Relaxed point defects in HfTl2O3 (Pnma)

Each is one defect in a periodic cell, named by the atoms that it adds and removes. Nearby atoms may have rearranged, and its site needn't be the most stable one. Unless it was free, the lattice is the bulk crystal's, which may come from another functional.

Tl in place of one O atom (Hf12O35Tl25, charge -3), loosely relaxed in r2SCAN:
72
Lattice="0 0 -10.0982 0 -11.8322 0 -13.1442 0 0" pbc="T T T"
O -12.427 -8.952 -9.692
Hf -11.859 -6.956 -9.681
Hf -11.88 -3.01 -9.723
O -12.49 -4.976 -9.647
Hf -11.958 -10.941 -9.36
O -12.577 -1.075 -9.448
O -2.669 -8.944 -9.142
O -2.647 -4.969 -9.058
O -2.669 -1.029 -9.006
Tl -5.135 -4.886 -8.768
Tl -5.205 -9.038 -8.704
Tl -5.147 -0.92 -8.61
Tl -8.527 -2.71 -8.091
O -10.914 -3.075 -8.041
O -11.09 -6.942 -7.904
Tl -8.452 -10.685 -7.823
Tl -8.684 -7.027 -7.751
O -11.419 -10.825 -7.55
Tl -2.17 -6.99 -7.503
Tl -2.038 -10.85 -7.423
O -4.569 -6.939 -7.352
Tl -2.065 -2.982 -7.438
O -4.418 -2.929 -7.186
O -4.393 -10.836 -7.06
Tl -11.56 -4.9 -6.462
O -9.095 -0.956 -6.403
O -9.169 -4.994 -6.294
Tl -11.52 -1.162 -6.303
Tl -11.701 -8.778 -6.134
O -9.308 -8.786 -5.927
Hf -5.257 -6.872 -5.53
O -5.85 -4.908 -5.523
Hf -5.278 -2.946 -5.434
O -5.842 -0.977 -5.393
Hf -5.283 -10.844 -5.315
O -5.792 -8.86 -5.296
O -7.271 -6.867 -4.857
Hf -7.969 -0.996 -4.851
Hf -7.929 -4.924 -4.846
O -7.321 -2.957 -4.833
Hf -7.851 -8.835 -4.671
O -7.338 -10.856 -4.623
O -3.799 -6.72 -4.303
O -3.988 -2.995 -4.011
O -3.988 -10.863 -3.902
Tl -1.535 -10.949 -3.659
Tl -1.401 -6.915 -3.696
Tl -1.521 -2.944 -3.606
O -9.14 -1.293 -3.378
O -8.856 -5.024 -3.15
O -8.431 -8.627 -2.852
Tl -11.165 -5.054 -2.687
Tl -11.338 -0.978 -2.562
Tl -4.517 -4.99 -2.503
Tl -10.753 -9.194 -2.307
Tl -4.429 -8.652 -2.335
Tl -4.624 -0.996 -2.298
O -1.99 -8.971 -2.181
O -2.134 -4.991 -2.12
O -2.226 -1.018 -2.055
Tl -8.232 -2.67 -1.513
Tl -6.954 -10.457 -1.414
Tl -8.043 -6.671 -1.411
O -10.729 -3.1 -1.153
O -10.508 -6.893 -0.932
Tl -9.367 -11.599 -0.417
Hf -1.278 -8.956 -0.375
Hf -1.324 -4.989 -0.352
O -0.763 -3.008 -0.385
O -0.716 -10.93 -0.309
O -0.734 -6.966 -0.336
Hf -1.358 -1.039 -0.304

Tl in place of one O atom (Hf12O35Tl25, charge +2, atomic moments summing to 0.5 μB), loosely relaxed in r2SCAN:
72
Lattice="0 0 -10.0982 0 -11.8322 0 -13.1442 0 0" pbc="T T T"
O -0.81 -10.848 -9.951
Hf -11.819 -6.904 -9.995
O -12.37 -4.931 -10.003
Hf -11.818 -2.959 -9.995
Hf -11.916 -10.847 -9.918
O -2.595 -8.825 -8.798
O -2.577 -4.933 -8.779
O -2.599 -1.043 -8.803
Tl -5.039 -4.929 -8.511
Tl -4.966 -8.773 -8.44
Tl -4.967 -1.092 -8.446
O -10.954 -6.985 -8.27
O -10.947 -2.875 -8.273
O -11.13 -10.847 -8.206
Tl -8.568 -6.896 -7.854
Tl -8.655 -10.847 -7.77
Tl -8.561 -2.97 -7.85
Tl -2.038 -10.851 -7.218
Tl -2.006 -6.88 -7.198
Tl -2.007 -2.982 -7.2
O -4.473 -10.85 -7.057
O -4.42 -6.915 -6.956
O -4.422 -2.939 -6.956
Tl -11.637 -4.929 -6.746
Tl -11.645 -8.799 -6.64
Tl -11.641 -1.064 -6.64
O -9.208 -8.867 -6.275
O -9.221 -4.938 -6.262
O -9.205 -0.996 -6.278
Hf -5.297 -10.846 -5.304
O -5.884 -4.931 -5.266
O -5.866 -8.875 -5.204
Hf -5.31 -6.902 -5.229
Hf -5.311 -2.959 -5.229
O -5.864 -0.985 -5.19
O -7.408 -10.847 -4.96
Hf -7.971 -8.892 -4.799
O -7.405 -6.917 -4.75
Hf -7.961 -4.932 -4.802
O -7.409 -2.946 -4.762
Hf -7.971 -0.97 -4.798
O -4 -10.841 -3.867
O -4.047 -6.901 -3.771
O -4.047 -2.961 -3.771
Tl -1.582 -10.847 -3.526
Tl -1.611 -2.998 -3.452
Tl -1.612 -6.869 -3.446
O -8.913 -9.01 -3.088
O -8.914 -0.854 -3.089
Tl -11.33 -8.611 -3.045
Tl -11.169 -4.931 -2.958
O -8.782 -4.929 -3.043
Tl -11.332 -1.241 -3.042
Tl -4.576 -8.869 -2.331
Tl -4.573 -0.989 -2.333
Tl -4.642 -4.93 -2.166
O -2.232 -8.928 -1.909
O -2.238 -4.931 -1.884
O -2.226 -0.941 -1.913
Tl -9.234 -10.845 -1.584
Tl -8.166 -6.913 -1.582
Tl -8.173 -2.944 -1.581
O -10.622 -6.861 -1.41
O -10.627 -2.999 -1.415
Tl -6.372 -10.844 -0.426
O -12.334 -8.909 -0.182
Hf -1.374 -8.865 -0.189
Hf -1.354 -4.932 -0.161
O -12.334 -0.954 -0.183
Hf -1.374 -1 -0.191
O -0.786 -6.918 -0.097
O -0.785 -2.946 -0.092

Tl in place of one O atom (Hf12O35Tl25, charge -2, atomic moments summing to 0.4 μB), loosely relaxed in r2SCAN:
72
Lattice="0 0 -10.0982 0 -11.8322 0 -13.1442 0 0" pbc="T T T"
O -12.405 -8.958 -9.746
Hf -11.853 -6.955 -9.696
O -12.465 -4.972 -9.683
Hf -11.874 -2.999 -9.729
O -12.589 -1.071 -9.462
Hf -11.964 -10.953 -9.426
O -2.663 -8.94 -9.159
O -2.641 -4.955 -9.071
O -2.682 -1.031 -9.028
Tl -5.155 -9.004 -8.775
Tl -5.134 -4.87 -8.802
Tl -5.159 -0.937 -8.672
O -10.944 -3.059 -8.022
Tl -8.551 -2.71 -7.963
O -11.092 -6.958 -7.911
Tl -8.689 -6.98 -7.707
O -11.36 -10.805 -7.627
Tl -8.726 -10.703 -7.635
Tl -2.173 -6.971 -7.515
Tl -2.072 -10.859 -7.448
O -4.578 -6.925 -7.38
Tl -2.088 -2.982 -7.439
O -4.45 -2.918 -7.209
O -4.451 -10.832 -7.126
Tl -11.59 -4.904 -6.467
Tl -11.627 -1.168 -6.339
Tl -11.74 -8.765 -6.159
O -9.192 -4.971 -6.234
O -9.181 -0.95 -6.2
O -9.32 -8.812 -5.887
Hf -5.274 -6.867 -5.56
O -5.87 -4.9 -5.531
Hf -5.282 -10.833 -5.354
O -5.827 -8.857 -5.372
Hf -5.29 -2.94 -5.448
O -5.86 -0.966 -5.398
O -7.279 -6.861 -4.831
Hf -7.924 -4.918 -4.811
O -7.317 -2.952 -4.768
Hf -7.94 -0.988 -4.741
O -7.315 -10.839 -4.616
Hf -7.847 -8.824 -4.649
O -3.812 -6.756 -4.333
O -3.969 -10.829 -3.955
O -3.973 -2.987 -4.049
Tl -1.509 -10.938 -3.666
Tl -1.393 -6.893 -3.722
Tl -1.513 -2.96 -3.619
O -8.826 -4.994 -3.091
O -8.948 -1.198 -3.122
O -8.4 -8.662 -2.808
Tl -11.158 -5.058 -2.688
Tl -11.256 -1.015 -2.619
Tl -4.515 -4.998 -2.529
Tl -4.39 -8.619 -2.399
Tl -4.594 -1.002 -2.368
Tl -10.736 -9.198 -2.311
O -1.976 -8.944 -2.205
O -2.134 -4.993 -2.131
O -2.216 -1.024 -2.082
Tl -6.973 -10.461 -1.458
Tl -8.033 -6.687 -1.37
Tl -8.169 -2.872 -1.45
O -10.702 -3.061 -1.149
O -10.491 -6.907 -0.942
Tl -9.288 -11.763 -0.37
Hf -1.273 -8.949 -0.395
Hf -1.317 -4.983 -0.363
O -0.752 -3.004 -0.397
O -0.729 -10.932 -0.325
O -0.729 -6.96 -0.332
Hf -1.369 -1.044 -0.32
